Relaxed structures from a DFT study of Sn on Ga's site near the interface of amorphous HfO2 on amorphous InGaZnO4

They can include metastable forms and reference structures, such as a clean host or a free molecule. Learned potentials proposed many of the starting structures, and made any amorphous part.

A periodic cell (Ga19Hf40In20O160SnZn20, charge +1), relaxed in HSE06:
260
Lattice="11 0 0 0 11 0 0 0 26.3517" pbc="T T T"
O 7.937 1.084 0.081
O 6.071 8.42 0.105
In 1.719 9.321 0.252
O 4.367 5.741 0.419
O 5.218 0.09 0.491
Ga 0.833 4.321 0.71
O 3.445 8.297 0.658
O 10.366 5.589 0.857
Zn 5.231 2.022 1.015
In 9.632 2.06 0.963
O 0.196 7.951 1.132
O 7.695 9.776 1.509
Zn 6.996 7.487 1.568
O 7.203 5.414 1.659
In 4.854 9.565 1.816
In 1.896 1.02 1.913
In 9.706 9.471 1.912
O 0.743 10.271 1.883
O 0.737 2.81 1.981
O 1.84 5.36 1.951
Zn 7.284 0.579 2.073
O 3.64 2.146 2.208
Ga 9.01 5.497 2.231
In 3.634 6.616 2.166
O 6.574 2.377 2.45
O 8.773 7.424 2.358
Ga 0.661 6.751 2.474
O 9.25 0.861 2.721
O 9.231 3.655 2.659
Zn 2.932 3.791 2.837
Zn 6.207 4.205 2.84
O 5.367 7.733 2.75
O 3.216 10.454 2.819
O 2.003 7.81 3.112
O 4.526 4.879 3.417
O 5.874 10.8 3.413
O 10.485 5.91 3.64
Ga 1.659 9.606 3.558
Zn 4.285 0.941 3.704
In 0.092 3.812 3.806
Zn 8.142 2.438 3.872
O 10.286 9.242 3.972
O 1.185 0.604 4.102
O 1.996 4.021 4.54
In 10.18 0.312 4.636
O 7.71 5.928 4.569
In 9.137 7.542 4.597
In 5.839 7.116 4.674
O 3.724 6.819 4.93
Ga 6.832 10.334 4.885
O 7.284 8.6 5.02
O 6.834 3.226 5.144
O 10.222 2.631 5.245
O 8.177 0.626 5.267
O 3.761 1.692 5.398
In 3.691 4.796 5.445
O 2.095 9.448 5.389
In 2.01 0.615 6.042
Ga 7.305 4.786 5.966
Zn 5.435 2.155 6.115
Ga 3.007 8.025 6.06
O 5.954 0.087 6.342
O 5.663 5.6 6.277
O 10.97 10.632 6.548
O 9.885 7.428 6.589
O 4.714 8.526 6.701
Zn 0.344 8.704 6.851
Ga 10.646 3.056 6.987
Ga 7.724 1.008 7.084
O 1.847 7.423 7.349
O 3.323 4.368 7.429
Ga 4.789 10.189 7.45
O 8.305 4.892 7.526
O 1.007 1.879 7.562
O 0.026 4.761 7.562
Zn 5.552 7.02 7.604
O 3.042 10.728 7.696
O 6.479 2.231 7.778
O 9.207 2.165 7.808
Ga 9.709 6.104 7.832
Zn 1.78 5.54 7.897
O 8.389 10.604 8.058
In 10.344 0.33 8.416
O 7.122 7.343 8.666
Zn 2.174 2.042 9.045
In 7.876 3.417 9.036
Ga 4.292 4.411 9.043
O 0.478 9.449 9.038
O 4.503 6.344 9.087
O 5.628 10.434 9.052
In 7.38 9.257 9.215
Ga 2.292 9.888 9.196
Zn 5.572 1.38 9.527
O 3.983 2.615 9.565
O 10.038 6.682 9.615
O 3.645 8.813 9.798
O 6.078 4.397 9.851
O 2.414 5.294 9.858
O 2.302 0.324 10.308
Ga 3.185 7.024 10.302
O 10.144 0.907 10.364
O 7.243 1.885 10.381
In 6.227 6.478 10.388
Sn 10.757 8.412 10.676
O 8.92 9.365 10.658
O 1.42 2.612 10.787
O 8.884 3.99 10.916
Ga 4.713 9.82 11.005
O 1.624 7.727 11.058
O 6.261 8.749 11.149
Ga 1.659 4.338 11.229
Ga 9.516 5.763 11.237
In 8.427 0.546 11.393
O 5.042 0.57 11.408
Zn 0.733 0.689 11.429
In 3.42 1.841 11.599
O 7.766 6.317 11.698
Zn 6.964 3.332 11.781
O 4.454 6.624 11.751
O 0.135 4.956 12.02
O 0.444 9.707 12.248
O 3.161 3.907 12.269
O 10.017 7.373 12.277
In 8.084 8.411 12.461
O 3.696 9.213 12.627
In 9.91 3.132 12.74
Ga 4.329 5.141 12.823
Ga 1.855 8.545 12.813
O 8.033 2.026 12.966
O 10.986 1.404 13.133
O 5.958 4.325 13.112
O 8.367 10.437 13.181
Zn 5.152 8.006 13.286
O 2.886 0.989 13.382
O 1.888 6.774 13.556
Zn 7.402 5.755 13.678
Zn 10.297 10.53 13.698
O 9.265 4.79 13.859
O 6.885 7.644 13.906
O 0.796 3.615 14.215
Hf 0.359 5.522 14.153
Zn 3.591 10.307 14.34
O 4.231 5.736 14.595
Hf 7.411 1.026 14.728
Hf 1.546 1.737 14.65
O 1.885 8.934 14.767
O 4.527 8.496 15.204
O 0.276 0.014 15.283
O 5.868 2.318 15.282
Hf 2.921 7.217 15.354
Hf 5.269 4.207 15.505
O 8.759 2.504 15.566
O 7.062 5.148 15.57
O 5.768 10.849 15.552
O 3.343 2.977 15.831
O 10.199 6.104 15.754
O 8.567 10.932 15.807
O 2.887 0.242 15.931
O 1.685 5.65 15.871
Hf 8.941 4.492 16.064
O 0.765 2.09 16.474
Hf 9.939 1.14 16.627
Hf 4.528 1.316 16.578
Hf 5.825 9.039 16.705
Hf 1.202 9.774 16.739
O 7.486 8.039 16.97
O 2.295 7.94 17.169
O 10.717 8.264 17.154
O 10.807 4.27 17.382
O 5.306 4.386 17.444
Hf 0.494 6.386 17.397
Hf 1.867 3.4 17.539
O 4.994 7.45 17.738
O 8.221 4.78 17.863
O 10.514 10.642 17.872
O 5.873 1.53 18.068
Hf 6.69 6.162 18.181
Hf 8.993 8.795 18.187
O 9.345 1.977 18.347
O 3.44 2.22 18.268
O 2.238 10.363 18.324
O 5.062 9.989 18.358
O 2.009 5.233 18.541
O 7.931 10.44 18.641
Hf 3.487 8.597 19.004
O 1.065 2.415 19.087
Hf 5.232 3.243 19.217
O 10.565 6.08 19.249
O 8.1 7.229 19.249
Hf 10.007 3.758 19.255
Hf 9.662 0.43 19.721
O 5.802 5.364 19.738
O 1.626 7.86 19.717
Hf 6.333 0.308 19.786
Hf 2.537 0.918 19.753
O 9.954 9.079 19.983
O 6.832 2.526 20.222
O 4.556 1.313 20.385
O 8.641 4.704 20.392
Hf 1.377 5.864 20.384
O 0.543 0.217 20.622
O 4.249 7.637 20.596
O 3.034 9.984 20.596
O 9.729 2.242 20.767
O 4.143 3.849 20.801
O 0.355 4.2 20.874
Hf 9.241 6.574 20.893
O 8.099 0.235 21
Hf 0.748 9.173 21.073
O 6.012 9.902 21.393
O 2.314 1.997 21.513
Hf 4.679 5.752 21.588
O 0.126 7.055 21.719
Hf 7.648 3.565 21.765
Hf 0.412 2.324 21.886
O 7.995 7.788 21.893
O 2.559 5.977 21.977
Hf 4.198 9.244 22.232
O 6.521 5.204 22.256
Hf 4.174 2.36 22.36
Hf 7.925 9.746 22.391
O 2.085 8.714 22.586
O 10.098 9.57 22.574
O 8.918 5.476 22.775
O 4.102 0.237 22.852
O 6.234 2.468 22.911
O 5.098 7.387 23.041
O 8.831 2.812 23.247
O 4.16 4.301 23.222
Hf 1.546 6.987 23.446
O 0.583 0.846 23.46
Hf 7.245 6.7 23.54
O 0.472 3.418 23.57
O 8.524 0.083 24.035
O 7.224 8.768 24.089
O 3.292 2.114 24.333
Hf 9.711 4.403 24.342
Hf 10.419 10.419 24.387
O 3.993 9.269 24.479
O 6.147 0.335 24.606
Hf 7.395 1.974 24.555
O 0.1 6.029 24.555
O 2.957 6.373 24.692
Hf 4.156 0.235 24.88
O 5.894 5.877 24.882
O 0.639 8.63 24.894
Hf 1.219 2.052 25.006
Hf 3.973 4.364 25.186
O 8.534 6.372 25.163
Hf 4.594 7.441 25.305
O 8.175 3.664 25.487
O 5.52 3.13 25.81
Hf 10.173 7.271 25.837
Hf 7.304 10.022 25.78
O 10.696 3.288 25.941
O 9.315 9.22 25.871
O 10.849 0.757 25.951
O 2.227 3.7 26.007
O 2.409 0.356 26.133
Zn 6.79 4.787 26.229

A periodic cell (Ga19Hf40In20O160SnZn20, net moment 1 μB), relaxed in HSE06:
260
Lattice="11 0 0 0 11 0 0 0 26.3517" pbc="T T T"
O 7.942 1.086 0.068
O 6.077 8.411 0.097
In 1.725 9.312 0.254
O 4.367 5.735 0.409
O 5.219 0.084 0.477
Ga 0.828 4.32 0.707
O 3.453 8.288 0.651
O 10.352 5.576 0.836
Zn 5.242 2.022 1.02
In 9.633 2.059 0.969
O 0.205 7.939 1.126
O 7.688 9.782 1.5
Zn 6.994 7.476 1.57
O 7.197 5.403 1.676
In 4.861 9.564 1.813
In 1.892 1.019 1.912
O 1.838 5.362 1.94
In 9.704 9.476 1.912
O 0.744 10.265 1.871
O 0.733 2.808 1.969
Zn 7.293 0.579 2.082
O 3.64 2.144 2.194
Ga 9.01 5.495 2.225
In 3.646 6.604 2.173
O 8.78 7.428 2.333
O 6.596 2.375 2.43
Ga 0.672 6.755 2.479
O 9.267 0.833 2.707
O 9.235 3.647 2.652
O 5.371 7.736 2.748
Zn 2.939 3.786 2.841
O 3.216 10.453 2.798
Zn 6.238 4.192 2.924
O 2.015 7.813 3.104
O 4.523 4.881 3.405
O 5.869 10.801 3.407
O 10.482 5.912 3.627
Ga 1.664 9.608 3.556
Zn 4.277 0.936 3.7
In 0.094 3.811 3.805
Zn 8.166 2.431 3.891
O 10.3 9.234 3.964
O 1.185 0.606 4.088
O 1.995 4.029 4.533
In 10.185 0.301 4.641
O 7.71 5.944 4.558
In 9.144 7.545 4.599
In 5.838 7.144 4.687
O 3.72 6.823 4.926
Ga 6.831 10.35 4.883
O 7.297 8.62 5.008
O 6.803 3.27 5.086
O 10.206 2.634 5.238
O 8.172 0.654 5.251
O 3.756 1.698 5.384
In 3.699 4.797 5.446
O 2.127 9.468 5.376
In 2.011 0.619 6.039
Ga 7.304 4.803 5.958
Zn 5.424 2.179 6.109
Ga 3.007 8.031 6.059
O 5.956 0.1 6.341
O 5.667 5.619 6.278
O 10.975 10.63 6.547
O 9.879 7.434 6.595
O 4.722 8.532 6.694
Zn 0.332 8.706 6.893
Ga 10.64 3.064 6.983
Ga 7.723 1.017 7.084
O 3.323 4.373 7.434
O 1.848 7.433 7.35
Ga 4.792 10.197 7.448
O 8.3 4.896 7.519
O 1.003 1.886 7.558
O 0.024 4.769 7.558
Zn 5.558 7.03 7.613
O 3.048 10.742 7.702
O 9.203 2.173 7.809
O 6.478 2.252 7.76
Ga 9.703 6.107 7.839
Zn 1.78 5.544 7.892
O 8.393 10.606 8.043
In 10.344 0.344 8.422
O 7.13 7.347 8.677
Zn 2.174 2.048 9.04
In 7.87 3.432 9.036
Ga 4.289 4.419 9.05
O 0.476 9.454 9.042
O 4.503 6.355 9.093
O 5.628 10.436 9.058
In 7.389 9.266 9.22
Ga 2.291 9.898 9.195
Zn 5.566 1.385 9.519
O 3.98 2.617 9.57
O 10.036 6.676 9.628
O 3.639 8.82 9.808
O 6.07 4.407 9.878
O 2.416 5.296 9.862
O 2.301 0.327 10.321
Ga 3.183 7.029 10.306
O 10.114 0.914 10.379
O 7.223 1.907 10.378
In 6.228 6.491 10.399
Sn 10.757 8.407 10.686
O 8.915 9.358 10.68
O 1.414 2.615 10.787
O 8.878 3.994 10.929
Ga 4.714 9.826 11.005
O 1.625 7.722 11.073
Ga 1.659 4.338 11.229
Ga 9.513 5.765 11.247
O 6.249 8.739 11.175
In 8.379 0.536 11.388
O 5.048 0.571 11.42
Zn 0.716 0.697 11.415
In 3.42 1.839 11.599
O 7.763 6.318 11.721
Zn 6.942 3.343 11.781
O 4.448 6.626 11.766
O 0.135 4.951 12.03
O 3.156 3.907 12.277
O 10.022 7.366 12.303
O 0.448 9.71 12.256
In 8.088 8.412 12.482
O 3.691 9.222 12.638
In 9.892 3.124 12.718
Ga 4.323 5.141 12.832
Ga 1.858 8.547 12.819
O 8.016 2.026 12.97
O 10.991 1.411 13.139
O 5.952 4.325 13.144
O 8.36 10.443 13.208
Zn 5.159 8.013 13.268
O 2.904 1.009 13.402
O 1.89 6.775 13.566
Zn 7.403 5.76 13.694
Zn 10.296 10.53 13.683
O 9.265 4.778 13.871
O 6.882 7.65 13.928
Hf 0.357 5.521 14.149
O 0.805 3.62 14.231
Zn 3.602 10.315 14.34
Hf 1.531 1.736 14.64
O 4.226 5.728 14.61
Hf 7.411 1.012 14.727
O 1.882 8.932 14.779
O 4.526 8.491 15.206
O 0.265 0.008 15.283
O 5.874 2.31 15.285
Hf 2.924 7.213 15.357
Hf 5.274 4.2 15.501
O 5.758 10.842 15.548
O 8.766 2.494 15.565
O 7.069 5.155 15.596
O 3.362 2.987 15.848
O 10.2 6.099 15.759
O 8.549 10.927 15.836
O 2.886 0.237 15.936
O 1.687 5.649 15.878
Hf 8.949 4.481 16.061
O 0.772 2.08 16.475
Hf 9.938 1.131 16.627
Hf 4.527 1.314 16.576
Hf 5.828 9.028 16.697
Hf 1.209 9.773 16.734
O 7.492 8.033 16.966
O 2.301 7.938 17.175
O 10.72 8.262 17.152
O 10.814 4.263 17.382
O 5.324 4.378 17.446
Hf 0.497 6.384 17.395
Hf 1.869 3.395 17.536
O 5.002 7.44 17.735
O 8.241 4.759 17.873
O 10.514 10.637 17.877
O 5.873 1.52 18.069
Hf 6.695 6.145 18.165
Hf 8.996 8.791 18.183
O 9.346 1.971 18.347
O 3.443 2.216 18.271
O 2.24 10.359 18.325
O 5.066 9.978 18.356
O 2.013 5.229 18.543
O 7.933 10.433 18.649
Hf 3.489 8.595 19
O 1.07 2.407 19.086
Hf 5.236 3.238 19.215
Hf 9.995 3.759 19.248
O 10.565 6.077 19.247
O 8.104 7.219 19.24
Hf 9.661 0.427 19.721
O 5.806 5.361 19.732
O 1.627 7.856 19.717
Hf 6.333 0.302 19.786
Hf 2.536 0.916 19.751
O 9.953 9.066 19.983
O 6.836 2.524 20.219
O 4.558 1.309 20.386
O 8.639 4.705 20.394
Hf 1.376 5.86 20.382
O 0.541 0.212 20.619
O 4.25 7.632 20.592
O 3.036 9.98 20.595
O 9.726 2.242 20.766
O 4.145 3.846 20.797
O 0.352 4.199 20.867
Hf 9.24 6.575 20.889
O 8.098 0.234 21.002
Hf 0.748 9.168 21.072
O 6.012 9.898 21.39
O 2.313 1.995 21.511
Hf 4.68 5.749 21.584
O 0.126 7.051 21.718
Hf 7.65 3.562 21.767
Hf 0.411 2.326 21.883
O 7.995 7.786 21.89
O 2.558 5.974 21.974
Hf 4.199 9.241 22.232
O 6.521 5.2 22.252
Hf 4.175 2.357 22.358
Hf 7.928 9.744 22.392
O 2.085 8.712 22.584
O 10.1 9.566 22.571
O 4.1 0.233 22.848
O 8.916 5.471 22.771
O 6.232 2.467 22.904
O 5.099 7.381 23.036
O 4.159 4.299 23.217
O 8.828 2.811 23.253
Hf 1.544 6.985 23.447
O 0.579 0.846 23.453
Hf 7.245 6.696 23.54
O 0.47 3.419 23.564
O 8.525 0.077 24.029
O 7.223 8.765 24.084
O 3.292 2.112 24.327
Hf 9.704 4.407 24.349
Hf 10.419 10.417 24.388
O 3.998 9.265 24.473
O 6.148 0.335 24.596
Hf 7.389 1.98 24.56
O 0.099 6.028 24.552
O 2.957 6.369 24.685
Hf 4.155 0.233 24.879
O 5.897 5.872 24.881
O 0.64 8.627 24.891
Hf 1.215 2.048 25.002
Hf 3.97 4.359 25.181
O 8.537 6.374 25.153
Hf 4.596 7.436 25.307
O 8.16 3.677 25.481
O 5.518 3.118 25.798
Hf 10.172 7.271 25.839
Hf 7.302 10.024 25.777
O 10.848 0.753 25.942
O 10.691 3.28 25.931
O 9.314 9.219 25.867
O 2.219 3.701 25.994
O 2.406 0.353 26.119
Zn 6.769 4.779 26.254

A periodic cell (Ga20Hf40In20O160Zn20), relaxed in r2SCAN:
260
Lattice="11 0 0 0 11 0 0 0 26.3517" pbc="T T T"
O 7.922 1.083 0.08
O 6.07 8.4 0.11
In 1.728 9.313 0.25
O 4.39 5.71 0.421
O 5.226 0.082 0.469
Ga 0.829 4.336 0.701
O 3.455 8.273 0.658
O 10.34 5.576 0.852
Zn 5.249 2.021 1.006
In 9.614 2.083 0.963
O 0.211 7.938 1.137
O 7.65 9.782 1.529
Zn 6.994 7.486 1.584
O 7.189 5.411 1.691
In 4.87 9.564 1.82
In 1.888 1.037 1.892
In 9.695 9.498 1.911
O 0.741 10.276 1.873
O 0.716 2.82 1.966
O 1.838 5.367 1.951
Zn 7.285 0.583 2.103
O 3.651 2.164 2.183
Ga 9.003 5.501 2.245
In 3.649 6.602 2.179
O 8.775 7.436 2.35
O 6.592 2.377 2.427
Ga 0.673 6.765 2.502
O 9.261 0.833 2.718
O 9.216 3.647 2.672
Zn 2.938 3.796 2.835
O 5.372 7.734 2.773
O 3.217 10.483 2.775
Zn 6.233 4.188 2.918
O 2.018 7.824 3.128
O 4.531 4.871 3.427
O 5.853 10.819 3.43
O 10.48 5.913 3.648
Ga 1.674 9.629 3.559
Zn 4.266 0.959 3.703
In 0.086 3.8 3.813
Zn 8.159 2.417 3.903
O 10.311 9.237 3.971
O 1.187 0.624 4.1
O 1.991 4.013 4.531
O 7.706 5.936 4.574
In 9.147 7.55 4.617
In 10.186 0.295 4.669
In 5.818 7.133 4.72
Ga 6.806 10.343 4.907
O 3.694 6.792 4.953
O 7.29 8.616 5.027
O 6.801 3.247 5.095
O 8.16 0.643 5.269
O 10.192 2.619 5.253
O 2.241 9.518 5.346
O 3.753 1.749 5.384
In 3.7 4.751 5.468
Ga 7.304 4.783 5.968
In 2.027 0.596 6.062
Zn 5.428 2.153 6.125
Ga 2.988 8.031 6.066
O 5.657 5.58 6.303
O 5.926 0.087 6.369
O 9.858 7.429 6.618
O 10.994 10.596 6.567
O 4.726 8.506 6.7
Ga 10.64 3.055 6.999
Ga 7.724 1.001 7.106
Zn 0.27 8.687 7.066
O 1.835 7.447 7.375
O 3.289 4.355 7.455
O 8.301 4.878 7.522
Ga 4.778 10.158 7.498
O 1.004 1.875 7.569
O 0.018 4.765 7.56
Zn 5.551 7.01 7.627
O 3.033 10.716 7.749
O 6.479 2.249 7.767
O 9.205 2.151 7.814
Zn 1.761 5.551 7.911
Ga 9.686 6.11 7.877
O 8.407 10.584 8.045
In 10.359 0.32 8.465
O 7.136 7.313 8.669
Zn 2.179 2 9.047
In 7.884 3.425 9.05
Ga 4.271 4.406 9.07
O 4.495 6.337 9.094
O 0.418 9.44 9.083
O 5.669 10.423 9.075
In 7.444 9.225 9.248
Ga 2.239 9.826 9.248
Zn 5.577 1.374 9.525
O 3.985 2.589 9.556
O 10.043 6.721 9.604
O 3.68 8.803 9.759
O 6.06 4.382 9.903
O 2.414 5.283 9.864
O 2.305 0.293 10.334
Ga 3.152 7.037 10.301
O 10.132 1.01 10.393
O 7.241 1.881 10.374
In 6.223 6.482 10.417
Ga 10.759 8.425 10.715
O 8.969 9.382 10.694
O 1.431 2.591 10.792
O 8.883 4.03 10.892
O 1.589 7.799 10.981
Ga 4.728 9.82 10.98
Ga 1.665 4.32 11.234
Ga 9.554 5.826 11.198
O 6.266 8.733 11.176
In 8.414 0.507 11.39
Zn 0.716 0.638 11.435
O 5.067 0.566 11.421
In 3.423 1.821 11.602
O 7.788 6.329 11.714
Zn 6.934 3.327 11.779
O 4.437 6.637 11.756
O 0.135 4.941 12.006
O 0.424 9.733 12.239
O 3.174 3.897 12.274
O 10.09 7.385 12.264
In 8.169 8.401 12.479
O 3.685 9.218 12.601
In 9.892 3.133 12.659
Ga 1.812 8.54 12.743
Ga 4.326 5.154 12.824
O 8.015 2.031 12.952
O 10.992 1.428 13.143
O 5.967 4.341 13.132
Zn 5.187 8.05 13.241
O 8.368 10.453 13.236
O 2.899 1 13.411
O 1.904 6.771 13.503
Zn 7.418 5.768 13.681
Zn 10.322 10.521 13.681
O 9.254 4.777 13.854
O 6.9 7.661 13.917
Hf 0.343 5.555 14.112
O 0.816 3.654 14.218
Zn 3.545 10.291 14.308
Hf 1.529 1.777 14.627
O 4.23 5.732 14.601
Hf 7.43 0.996 14.718
O 1.867 8.931 14.742
O 5.879 2.311 15.247
O 4.534 8.504 15.181
O 0.271 0.012 15.284
Hf 2.925 7.227 15.312
Hf 5.276 4.198 15.48
O 8.777 2.488 15.554
O 7.071 5.172 15.608
O 5.793 10.844 15.559
O 10.19 6.114 15.744
O 3.352 2.983 15.824
O 1.68 5.679 15.842
O 2.909 0.205 15.943
O 8.557 10.912 15.857
Hf 8.961 4.477 16.041
O 0.777 2.08 16.471
Hf 9.944 1.126 16.625
Hf 4.539 1.308 16.55
Hf 5.838 9.028 16.677
Hf 1.223 9.779 16.719
O 7.509 8.045 16.931
O 10.731 8.275 17.133
O 2.32 7.95 17.152
O 10.82 4.27 17.365
O 5.317 4.361 17.429
Hf 0.506 6.397 17.371
Hf 1.872 3.389 17.541
O 5.01 7.432 17.721
O 8.258 4.731 17.876
O 10.51 10.639 17.903
O 5.879 1.514 18.055
Hf 6.694 6.134 18.13
Hf 9.001 8.796 18.166
O 9.339 1.992 18.338
O 3.449 2.206 18.26
O 2.236 10.363 18.326
O 5.081 9.97 18.365
O 2.026 5.23 18.527
O 7.944 10.436 18.662
Hf 3.497 8.59 18.983
O 1.073 2.388 19.085
Hf 5.235 3.236 19.2
Hf 9.956 3.808 19.226
O 10.566 6.081 19.225
O 8.078 7.218 19.206
Hf 9.643 0.472 19.714
Hf 2.535 0.914 19.74
O 5.807 5.358 19.71
O 1.632 7.856 19.703
Hf 6.325 0.292 19.776
O 9.948 8.93 19.995
O 6.845 2.531 20.2
O 4.559 1.308 20.383
O 8.632 4.758 20.403
Hf 1.383 5.859 20.369
O 0.503 0.202 20.617
O 4.257 7.63 20.58
O 3.028 9.977 20.594
O 9.688 2.285 20.767
O 4.133 3.848 20.782
O 0.357 4.201 20.845
Hf 9.242 6.648 20.863
O 8.096 0.242 21.01
Hf 0.743 9.158 21.063
O 5.999 9.905 21.394
O 2.303 1.988 21.511
Hf 4.688 5.751 21.563
Hf 7.664 3.558 21.747
O 0.137 7.046 21.724
Hf 0.401 2.345 21.867
O 7.957 7.806 21.878
O 2.565 5.975 21.968
O 6.525 5.195 22.245
Hf 4.187 9.241 22.228
Hf 4.17 2.362 22.347
Hf 7.911 9.761 22.405
O 2.08 8.71 22.586
O 10.081 9.562 22.572
O 4.082 0.234 22.843
O 8.931 5.511 22.783
O 6.228 2.465 22.888
O 5.091 7.381 23.035
O 4.162 4.303 23.209
O 8.819 2.825 23.265
O 0.567 0.851 23.447
Hf 1.542 6.977 23.443
O 0.471 3.436 23.549
Hf 7.25 6.696 23.533
O 8.522 0.087 24.041
O 7.216 8.765 24.101
O 3.293 2.127 24.324
Hf 9.696 4.423 24.349
Hf 10.414 10.423 24.385
O 3.99 9.265 24.484
O 6.143 0.333 24.58
Hf 7.368 1.998 24.567
O 0.102 6.029 24.574
O 2.956 6.359 24.694
Hf 4.15 0.238 24.872
O 5.897 5.859 24.871
O 0.628 8.63 24.888
Hf 1.209 2.057 24.992
Hf 3.979 4.345 25.175
O 8.522 6.38 25.174
Hf 4.598 7.429 25.298
O 8.172 3.679 25.52
O 5.545 3.095 25.77
Hf 7.286 10.031 25.788
O 10.843 0.764 25.948
O 10.7 3.295 25.921
Hf 10.166 7.276 25.853
O 9.306 9.235 25.902
O 2.228 3.702 26.004
O 2.406 0.364 26.113
Zn 6.773 4.802 26.261
